Relaxed structures from a DFT study of H on O's site in a stack of monoclinic HfO2(001) between TiN(111) electrodes

They can include metastable forms and reference structures, such as a clean host or a free molecule. Learned potentials proposed many of the starting structures, and made any amorphous part.

A periodic cell (HHf72N60O143Ti80, net moment 0.4 μB), relaxed in r2SCAN:
356
Lattice="15.3412 0 0 0 10.3626 0 -0.6477 1.15 25.4566" pbc="T T T"
Ti 14.116 2.772 0.002
Ti 6.435 5.369 -0.001
Ti 4.865 7.962 0.02
Ti 9.416 0.084 0.138
Ti 0.294 0.215 0.081
Ti 6.454 0.167 0.081
Ti 1.754 2.717 0.113
Ti 4.888 2.699 0.062
Ti 7.963 2.783 0.096
Ti 9.422 5.331 0.113
Ti 0.254 5.4 0.101
Ti 1.75 7.935 0.12
Ti 7.91 7.948 0.068
N 1.864 0.996 1.141
N 11.041 1.015 1.133
N 14.088 1.048 1.137
N 3.351 3.595 1.138
N 6.408 3.63 1.14
N 12.559 3.646 1.124
N 1.846 6.18 1.115
N 4.862 6.191 1.127
N 11.033 6.196 1.105
N 14.05 6.235 1.138
N 0.242 8.805 1.149
N 12.541 8.822 1.106
N 4.864 1.003 1.156
N 7.944 1.031 1.226
N 0.27 3.616 1.157
N 9.503 3.594 1.171
N 7.936 6.205 1.177
N 9.483 8.745 1.184
N 3.336 8.771 1.162
N 6.417 8.772 1.174
Ti 3.345 1.841 2.339
Ti 12.569 1.875 2.29
Ti 1.832 4.486 2.337
Ti 4.874 4.461 2.302
Ti 11.041 4.474 2.313
Ti 14.064 4.478 2.312
Ti 3.341 7.025 2.314
Ti 12.55 7.05 2.271
Ti 9.479 7.079 2.347
Ti 4.879 9.646 2.339
Ti 1.826 9.654 2.342
Ti 11.032 9.658 2.337
Ti 14.067 9.657 2.305
Ti 0.286 1.879 2.385
Ti 6.431 1.894 2.379
Ti 9.465 1.907 2.377
Ti 7.93 4.479 2.371
Ti 6.421 7.039 2.362
Ti 0.267 7.076 2.366
Ti 7.947 9.639 2.395
N 12.545 0.168 3.563
N 1.816 2.727 3.597
N 4.877 2.739 3.587
N 7.957 2.755 3.621
N 11.029 2.758 3.584
N 14.075 2.753 3.567
N 0.273 5.328 3.583
N 3.345 5.327 3.582
N 6.407 5.33 3.589
N 9.492 5.333 3.601
N 12.547 5.353 3.559
N 1.807 7.907 3.596
N 4.878 7.912 3.582
N 7.953 7.915 3.612
N 11.022 7.932 3.578
N 14.066 7.934 3.564
N 0.272 10.503 3.585
N 3.339 10.504 3.591
N 6.412 10.515 3.6
N 9.498 10.518 3.608
Ti 4.87 0.994 4.828
Ti 7.949 1.031 4.84
Ti 11.019 1.044 4.845
Ti 14.085 1.028 4.806
Ti 0.289 3.611 4.801
Ti 3.334 3.583 4.812
Ti 6.423 3.603 4.827
Ti 12.55 3.612 4.824
Ti 1.797 6.172 4.839
Ti 4.871 6.176 4.819
Ti 7.952 6.215 4.838
Ti 11.018 6.221 4.826
Ti 14.092 6.21 4.809
Ti 0.272 8.797 4.814
Ti 3.331 8.763 4.821
Ti 6.417 8.784 4.83
Ti 12.545 8.788 4.819
Ti 1.792 0.988 4.855
Ti 9.481 3.619 4.872
Ti 9.476 8.798 4.867
N 0.276 1.843 6.02
N 3.348 1.853 6.03
N 6.416 1.862 6.025
N 9.501 1.877 6.03
N 12.52 1.926 6.039
N 1.817 4.429 6.024
N 4.864 4.488 6.001
N 11.027 4.481 6.026
N 14.096 4.468 5.996
N 0.274 7.023 6.031
N 3.342 7.031 6.024
N 6.412 7.041 6.016
N 9.505 7.065 6.022
N 12.53 7.1 6.017
N 1.817 9.607 6.031
N 14.088 9.643 6.011
N 4.856 9.666 6.001
N 11.025 9.676 6.009
N 7.938 4.471 6.059
N 7.944 9.641 6.058
Ti 1.797 2.705 7.143
Ti 14.111 2.714 7.086
Ti 4.925 2.781 7.079
Ti 6.414 5.297 7.13
Ti 9.494 5.379 7.145
Ti 12.604 5.373 7.08
Ti 1.797 7.885 7.136
Ti 4.914 7.946 7.066
Ti 14.067 7.877 7.118
Ti 6.418 10.472 7.112
Ti 12.615 10.533 7.073
Ti 7.95 2.709 7.196
Ti 0.259 5.241 7.158
Ti 3.349 5.296 7.18
Ti 7.943 7.857 7.184
Ti 11.025 8.007 7.231
Ti 0.263 10.434 7.153
Ti 3.355 10.48 7.183
Ti 9.498 10.525 7.153
Ti 11.02 2.814 7.253
H 11.018 6.251 8.126
O 13.976 1.063 8.413
O 3.364 3.437 8.395
O 14.048 6.169 8.411
O 3.371 8.601 8.39
O 6.309 3.572 8.455
O 6.291 8.723 8.455
O 7.947 0.88 8.562
O 0.424 3.521 8.554
O 8.048 6.138 8.605
O 0.436 8.692 8.562
O 11.227 2.857 9.261
Hf 4.187 1.773 9.634
Hf 4.22 6.949 9.641
Hf 9.549 1.87 9.683
Hf 9.682 7.207 9.728
Hf 2.138 4.528 9.798
Hf 12.062 9.434 9.775
Hf 2.153 9.69 9.793
Hf 14.986 2.044 9.881
Hf 12.245 4.461 9.867
Hf 7.329 4.579 9.932
Hf 14.942 7.281 9.889
Hf 7.208 9.744 9.94
O 5.615 5.702 10.322
O 5.579 0.541 10.359
O 10.659 5.579 10.405
O 10.699 10.731 10.436
O 0.559 5.611 10.451
O 0.575 10.746 10.458
O 13.775 3.442 10.811
O 8.733 3.337 10.91
O 8.613 8.536 10.887
O 13.663 8.614 10.87
O 3.516 3.318 10.974
O 3.502 8.495 10.98
O 3.132 0.716 11.188
O 8.316 0.762 11.246
O 13.594 0.917 11.243
O 3.153 5.895 11.181
O 13.488 6.023 11.184
O 8.305 5.946 11.294
O 0.969 3.213 11.399
O 0.932 8.365 11.389
O 11.155 8.399 11.421
O 6.309 3.563 11.583
O 6.244 8.737 11.603
O 11.431 3.582 11.791
Hf 4.718 4.772 12.121
Hf 14.914 4.773 12.12
Hf 14.913 9.969 12.138
Hf 9.829 4.795 12.214
Hf 4.683 9.969 12.151
Hf 9.803 9.952 12.178
Hf 2.415 2.215 12.545
Hf 2.404 7.384 12.542
Hf 7.516 7.409 12.544
Hf 12.631 7.378 12.522
Hf 7.537 2.239 12.555
Hf 12.662 2.21 12.556
O 0.879 0.896 13.007
O 11.092 0.928 12.972
O 5.945 0.999 12.953
O 0.868 6.066 13.004
O 5.933 6.174 12.956
O 11.08 6.152 13.01
O 4.014 3.317 13.52
O 9.121 3.286 13.544
O 14.237 3.28 13.487
O 14.211 8.446 13.481
O 3.993 8.496 13.531
O 9.106 8.465 13.519
O 8.688 0.645 13.804
O 13.816 0.625 13.832
O 3.565 0.681 13.787
O 8.69 5.844 13.847
O 13.784 5.823 13.795
O 3.558 5.864 13.784
O 1.593 3.041 14.273
O 6.737 3 14.342
O 1.573 8.225 14.262
O 6.728 8.175 14.35
O 11.83 8.201 14.314
O 11.903 2.906 14.447
Hf -0.001 1.749 14.768
Hf 10.233 1.745 14.789
Hf 5.114 1.773 14.768
Hf -0.016 6.932 14.755
Hf 5.108 6.949 14.772
Hf 10.228 6.941 14.792
Hf 2.878 4.379 15.173
Hf 8.003 4.365 15.206
Hf 13.113 4.353 15.202
Hf 7.993 9.542 15.195
Hf 13.112 9.534 15.195
Hf 2.874 9.552 15.178
O 11.462 5.528 15.565
O 1.261 5.592 15.582
O 6.36 5.562 15.574
O 6.362 10.741 15.568
O 11.454 10.687 15.56
O 1.261 10.761 15.586
O 4.441 3.261 16.135
O 14.684 3.253 16.134
O 4.439 8.438 16.141
O 14.681 8.432 16.139
O 9.572 3.252 16.16
O 9.566 8.437 16.161
O 3.995 5.9 16.423
O 9.106 5.903 16.439
O 14.224 5.91 16.425
O 3.994 11.082 16.406
O 9.102 11.082 16.406
O 14.229 11.085 16.435
O 2.086 3.615 16.98
O 7.19 3.597 16.997
O 2.085 8.787 16.989
O 7.2 8.78 17.011
O 12.372 3.68 17.092
O 12.349 8.824 17.059
Hf 0.451 4.815 17.401
Hf 5.556 4.795 17.401
Hf 10.675 4.806 17.414
Hf 0.446 9.989 17.41
Hf 5.551 9.971 17.394
Hf 10.663 9.971 17.396
Hf 3.317 2.21 17.805
Hf 8.444 2.206 17.814
Hf 13.578 2.208 17.83
Hf 3.316 7.386 17.822
Hf 8.448 7.388 17.837
Hf 13.57 7.39 17.846
O 11.874 1.079 18.124
O 11.867 6.284 18.144
O 1.671 1.04 18.173
O 6.814 0.981 18.218
O 1.679 6.209 18.198
O 6.814 6.171 18.229
O -0.206 3.33 18.764
O 4.882 3.316 18.76
O 10.002 3.303 18.771
O -0.209 8.509 18.793
O 4.883 8.496 18.767
O 10.003 8.496 18.795
O 9.545 5.84 19.042
O 4.437 11.04 19.024
O 9.522 11.009 19.001
O 4.443 5.861 19.063
O 14.671 5.858 19.055
O 14.67 11.026 19.062
O 2.531 2.952 19.629
O 7.621 2.974 19.603
O 12.852 2.838 19.737
O 2.526 8.125 19.65
O 7.634 8.144 19.651
O 12.831 8.05 19.756
Hf 11.141 1.717 19.991
Hf 6.009 1.757 20.018
Hf 6.025 6.928 20.045
Hf 11.128 6.924 20.032
Hf 0.88 1.78 20.053
Hf 0.871 6.962 20.072
Hf 8.899 4.348 20.438
Hf 3.721 4.38 20.43
Hf 14.015 4.373 20.444
Hf 3.728 9.566 20.413
Hf 8.87 9.582 20.446
Hf 14.02 9.558 20.483
O 12.324 5.478 20.695
O 12.324 10.63 20.725
O 2.103 5.565 20.819
O 2.109 10.737 20.784
O 7.285 5.583 20.95
O 7.243 10.763 20.963
O 10.547 3.292 21.317
O 0.202 3.229 21.411
O 5.292 3.229 21.372
O 5.313 8.421 21.372
O 10.452 8.46 21.403
O 0.189 8.398 21.474
O 9.945 11.065 21.549
O 4.869 11.057 21.635
O 4.912 5.836 21.714
O -0.269 5.858 21.71
O 9.948 5.878 21.658
O -0.264 11.044 21.695
O 8.098 3.462 22.167
O 2.927 3.655 22.232
O 7.994 8.709 22.291
O 2.984 8.871 22.262
O 13.263 3.831 22.365
O 13.271 9.056 22.492
Hf 6.434 4.594 22.623
Hf 1.271 4.755 22.723
Hf 11.527 4.777 22.684
Hf 1.317 9.948 22.743
Hf 6.316 9.86 22.661
Hf 11.452 9.931 22.699
Hf 14.048 2.039 22.864
Hf 4.034 2.146 22.944
Hf 9.679 2.3 22.943
Hf 4.104 7.324 22.931
Hf 14.081 7.255 22.916
Hf 9.397 7.454 22.941
O 12.115 1.471 23.114
O 12.174 6.616 23.18
O 2.268 1.254 23.334
O 2.48 6.271 23.325
O 5.672 3.121 24.068
O 5.724 8.305 24.089
O -0.111 3.071 24.19
O 7.362 5.629 24.152
O 4.537 10.799 24.235
O 7.26 10.786 24.235
O 10.126 10.933 24.236
O 8.726 2.961 24.545
Ti 11.939 1.304 25.252
Ti 2.664 6.412 25.34
Ti 11.931 6.498 25.274
Ti 2.692 1.196 25.359
Ti 10.395 3.896 25.423
Ti 10.35 9.105 25.41
Ti 13.442 9.13 25.414

A periodic cell (HHf72N60O143Ti80, net moment 0.4 μB), relaxed in r2SCAN:
356
Lattice="15.3412 0 0 0 10.3626 0 -0.6477 1.15 25.4566" pbc="T T T"
Ti 14.104 2.768 0.002
Ti 6.424 5.366 -0.002
Ti 4.851 7.959 0.016
Ti 9.405 0.081 0.134
Ti 0.281 0.212 0.081
Ti 6.44 0.165 0.078
Ti 1.739 2.714 0.111
Ti 4.874 2.696 0.059
Ti 7.951 2.775 0.092
Ti 9.411 5.327 0.111
Ti 0.24 5.397 0.101
Ti 1.738 7.932 0.118
Ti 7.897 7.946 0.067
N 1.849 0.993 1.141
N 11.028 1.012 1.131
N 14.074 1.043 1.137
N 3.336 3.592 1.135
N 6.395 3.626 1.137
N 12.547 3.642 1.123
N 1.831 6.176 1.115
N 4.847 6.187 1.124
N 11.02 6.193 1.103
N 14.035 6.23 1.137
N 0.228 8.8 1.148
N 12.527 8.818 1.105
N 4.849 1 1.154
N 7.932 1.027 1.223
N 0.257 3.612 1.158
N 9.49 3.591 1.168
N 7.924 6.201 1.174
N 9.471 8.741 1.181
N 3.322 8.769 1.16
N 6.404 8.768 1.171
Ti 3.33 1.837 2.335
Ti 12.554 1.871 2.291
Ti 1.819 4.481 2.337
Ti 4.858 4.456 2.299
Ti 11.029 4.472 2.312
Ti 14.051 4.471 2.314
Ti 3.325 7.022 2.311
Ti 12.535 7.043 2.27
Ti 9.466 7.074 2.343
Ti 4.864 9.642 2.335
Ti 1.811 9.65 2.342
Ti 11.017 9.655 2.335
Ti 14.051 9.652 2.306
Ti 0.271 1.874 2.385
Ti 6.417 1.89 2.376
Ti 9.453 1.904 2.373
Ti 7.915 4.474 2.367
Ti 6.406 7.034 2.359
Ti 0.251 7.069 2.367
Ti 7.936 9.636 2.391
N 12.529 0.164 3.563
N 1.797 2.722 3.598
N 4.859 2.734 3.582
N 14.059 2.747 3.57
N 7.941 2.751 3.615
N 11.015 2.753 3.584
N 0.257 5.322 3.585
N 3.327 5.322 3.58
N 6.392 5.326 3.585
N 9.477 5.328 3.598
N 12.533 5.346 3.559
N 1.791 7.902 3.596
N 4.861 7.907 3.579
N 7.936 7.912 3.607
N 11.008 7.927 3.577
N 14.052 7.93 3.563
N 0.253 10.499 3.587
N 3.321 10.499 3.59
N 6.395 10.51 3.596
N 9.483 10.515 3.603
Ti 4.85 0.987 4.82
Ti 7.929 1.027 4.832
Ti 11.001 1.032 4.846
Ti 14.067 1.023 4.81
Ti 0.268 3.61 4.809
Ti 3.313 3.575 4.811
Ti 6.405 3.599 4.823
Ti 12.531 3.602 4.826
Ti 1.779 6.17 4.838
Ti 4.85 6.169 4.811
Ti 7.938 6.214 4.831
Ti 11.004 6.216 4.835
Ti 14.071 6.212 4.807
Ti 0.259 8.793 4.813
Ti 3.313 8.753 4.821
Ti 6.398 8.781 4.827
Ti 12.533 8.778 4.814
Ti 1.772 0.987 4.857
Ti 9.463 3.611 4.864
Ti 9.46 8.791 4.861
N 0.253 1.835 6.023
N 3.329 1.844 6.027
N 6.397 1.855 6.015
N 9.485 1.879 6.021
N 12.499 1.917 6.044
N 1.802 4.421 6.029
N 4.845 4.482 5.994
N 11.012 4.482 6.032
N 14.075 4.457 6.006
N 0.254 7.018 6.028
N 3.328 7.025 6.024
N 6.393 7.033 6.009
N 9.49 7.062 6.016
N 12.501 7.095 6.027
N 1.798 9.601 6.035
N 14.068 9.639 6.011
N 4.84 9.66 5.995
N 11.004 9.663 6.019
N 7.919 4.465 6.051
N 7.923 9.642 6.051
Ti 14.089 2.696 7.104
Ti 4.901 2.77 7.067
Ti 6.397 5.286 7.124
Ti 9.466 5.368 7.128
Ti 12.611 5.368 7.08
Ti 1.777 7.867 7.145
Ti 4.902 7.945 7.066
Ti 14.054 7.873 7.11
Ti 6.396 10.468 7.115
Ti 9.465 10.542 7.142
Ti 12.588 10.523 7.08
Ti 1.774 2.682 7.151
Ti 7.93 2.696 7.196
Ti 0.251 5.234 7.161
Ti 3.342 5.292 7.172
Ti 7.925 7.865 7.177
Ti 10.995 8.008 7.213
Ti 0.245 10.421 7.165
Ti 3.345 10.471 7.175
Ti 11.008 2.825 7.262
O 3.349 3.429 8.384
O 13.986 6.177 8.435
O 3.352 8.607 8.385
O 13.87 1.011 8.481
O 6.265 3.54 8.459
O 0.421 3.551 8.547
O 6.278 8.719 8.454
O 7.935 0.879 8.553
O 7.97 6.101 8.575
O 0.423 8.716 8.552
H 11.188 8.096 9.135
O 11.203 2.891 9.281
Hf 4.215 1.768 9.63
Hf 4.219 6.947 9.633
Hf 9.522 1.897 9.679
Hf 9.537 7.071 9.673
Hf 15.015 2.063 9.834
Hf 2.162 4.521 9.8
Hf 2.158 9.702 9.798
Hf 7.288 4.526 9.933
Hf 12.257 4.486 9.862
Hf 15.004 7.244 9.854
Hf 7.263 9.718 9.931
Hf 12.295 9.73 9.902
O 5.593 0.505 10.327
O 5.604 5.687 10.318
O 10.705 5.642 10.437
O 10.665 10.761 10.409
O 0.574 5.581 10.462
O 0.552 10.75 10.454
O 13.775 3.387 10.822
O 13.769 8.576 10.84
O 8.743 3.354 10.933
O 8.721 8.529 10.9
O 3.541 3.316 10.971
O 3.535 8.497 10.973
O 3.149 0.714 11.182
O 8.304 0.771 11.237
O 13.464 0.794 11.2
O 3.16 5.893 11.187
O 8.311 5.958 11.232
O 13.504 6.003 11.197
O 0.986 3.2 11.389
O 0.983 8.383 11.4
O 6.314 3.552 11.589
O 6.305 8.739 11.6
O 11.396 8.7 11.639
O 11.46 3.632 11.822
Hf 4.728 4.778 12.128
Hf 14.928 4.768 12.127
Hf 14.933 9.948 12.138
Hf 4.716 9.963 12.134
Hf 9.846 4.813 12.215
Hf 9.836 9.979 12.186
Hf 2.431 2.211 12.539
Hf 2.429 7.387 12.544
Hf 12.67 7.395 12.534
Hf 7.562 2.235 12.568
Hf 12.674 2.225 12.551
Hf 7.556 7.414 12.559
O 5.957 1.004 12.943
O 5.962 6.18 12.946
O 0.887 0.894 12.995
O 11.072 1.012 12.962
O 0.885 6.068 13.001
O 11.067 6.22 12.985
O 4.026 3.316 13.519
O 14.259 3.271 13.486
O 14.251 8.449 13.487
O 4.022 8.496 13.523
O 9.139 8.485 13.539
O 9.14 3.307 13.556
O 13.826 0.626 13.809
O 3.581 0.677 13.778
O 8.693 0.667 13.811
O 13.815 5.81 13.808
O 3.585 5.861 13.784
O 8.696 5.855 13.824
O 1.608 3.036 14.269
O 6.751 3.002 14.345
O 1.603 8.216 14.271
O 6.753 8.178 14.347
O 11.911 8.131 14.406
O 11.939 2.899 14.456
Hf 0.012 1.749 14.761
Hf 5.127 1.772 14.762
Hf 10.251 1.761 14.794
Hf 0.006 6.929 14.761
Hf 5.13 6.953 14.768
Hf 10.253 6.952 14.799
Hf 2.895 4.376 15.173
Hf 8.019 4.371 15.204
Hf 13.135 4.356 15.208
Hf 13.136 9.538 15.207
Hf 2.894 9.555 15.175
Hf 8.016 9.552 15.199
O 11.459 5.497 15.545
O 11.456 10.669 15.54
O 1.278 5.587 15.583
O 6.375 5.564 15.57
O 6.373 10.74 15.563
O 1.273 10.756 15.577
O 4.456 3.26 16.133
O 14.704 3.251 16.136
O 4.457 8.438 16.136
O 14.704 8.431 16.146
O 9.587 3.259 16.167
O 9.586 8.442 16.172
O 4.01 5.901 16.421
O 9.117 5.909 16.43
O 14.24 5.912 16.431
O 4.007 11.083 16.402
O 9.116 11.088 16.408
O 14.243 11.089 16.427
O 2.102 3.616 16.98
O 7.205 3.6 16.993
O 2.106 8.794 16.993
O 7.215 8.784 17.009
O 12.396 3.694 17.106
O 12.388 8.861 17.093
Hf 0.466 4.814 17.404
Hf 5.568 4.795 17.398
Hf 10.687 4.804 17.411
Hf 0.461 9.987 17.408
Hf 5.563 9.971 17.39
Hf 10.679 9.973 17.397
Hf 3.329 2.208 17.804
Hf 8.455 2.208 17.814
Hf 13.593 2.209 17.831
Hf 3.329 7.385 17.821
Hf 8.461 7.389 17.836
Hf 13.586 7.393 17.849
O 11.877 1.1 18.111
O 11.869 6.303 18.126
O 1.68 1.043 18.169
O 6.824 0.983 18.213
O 1.69 6.212 18.195
O 6.824 6.173 18.224
O -0.194 3.331 18.767
O 4.893 3.317 18.758
O 10.013 3.306 18.772
O -0.194 8.511 18.797
O 4.894 8.496 18.763
O 10.016 8.499 18.797
O 9.554 5.84 19.036
O 4.447 11.039 19.022
O 9.533 11.01 19
O 4.454 5.86 19.061
O 14.682 5.858 19.056
O 14.678 11.025 19.057
O 2.542 2.949 19.629
O 7.629 2.974 19.601
O 7.644 8.142 19.648
O 12.869 2.829 19.743
O 2.54 8.119 19.653
O 12.85 8.037 19.767
Hf 11.15 1.719 19.99
Hf 6.018 1.756 20.016
Hf 6.034 6.927 20.042
Hf 11.137 6.924 20.029
Hf 0.888 1.78 20.053
Hf 0.88 6.963 20.073
Hf 8.907 4.349 20.436
Hf 3.729 4.379 20.428
Hf 14.024 4.373 20.444
Hf 3.736 9.565 20.412
Hf 8.881 9.581 20.443
Hf 14.028 9.558 20.481
O 12.324 5.466 20.682
O 12.327 10.621 20.715
O 2.109 5.561 20.816
O 2.114 10.733 20.78
O 7.29 5.58 20.947
O 7.25 10.758 20.958
O 10.552 3.289 21.317
O 0.21 3.227 21.412
O 5.296 3.224 21.369
O 5.319 8.415 21.368
O 10.46 8.457 21.402
O 0.196 8.396 21.477
O 9.95 11.063 21.547
O 4.876 11.053 21.635
O 4.917 5.832 21.712
O -0.265 5.857 21.711
O 9.954 5.876 21.653
O -0.261 11.043 21.692
O 8.102 3.46 22.162
O 2.934 3.656 22.231
O 8.002 8.704 22.287
O 2.991 8.873 22.262
O 13.268 3.832 22.365
O 13.276 9.059 22.495
Hf 6.437 4.588 22.617
Hf 1.276 4.751 22.72
Hf 11.529 4.773 22.681
Hf 1.32 9.945 22.741
Hf 6.324 9.852 22.654
Hf 11.455 9.928 22.698
Hf 14.045 2.035 22.86
Hf 4.033 2.14 22.942
Hf 9.681 2.297 22.943
Hf 4.105 7.32 22.928
Hf 14.079 7.254 22.915
Hf 9.407 7.45 22.939
O 12.11 1.472 23.108
O 12.169 6.618 23.171
O 2.262 1.255 23.329
O 2.478 6.272 23.321
O 5.666 3.118 24.066
O 5.718 8.304 24.086
O -0.124 3.064 24.193
O 7.351 5.624 24.152
O 4.521 10.797 24.238
O 7.25 10.783 24.232
O 10.12 10.93 24.234
O 8.718 2.958 24.54
Ti 11.929 1.3 25.252
Ti 2.652 6.412 25.336
Ti 11.92 6.494 25.272
Ti 2.678 1.194 25.356
Ti 10.385 3.893 25.42
Ti 10.34 9.102 25.408
Ti 13.431 9.127 25.411
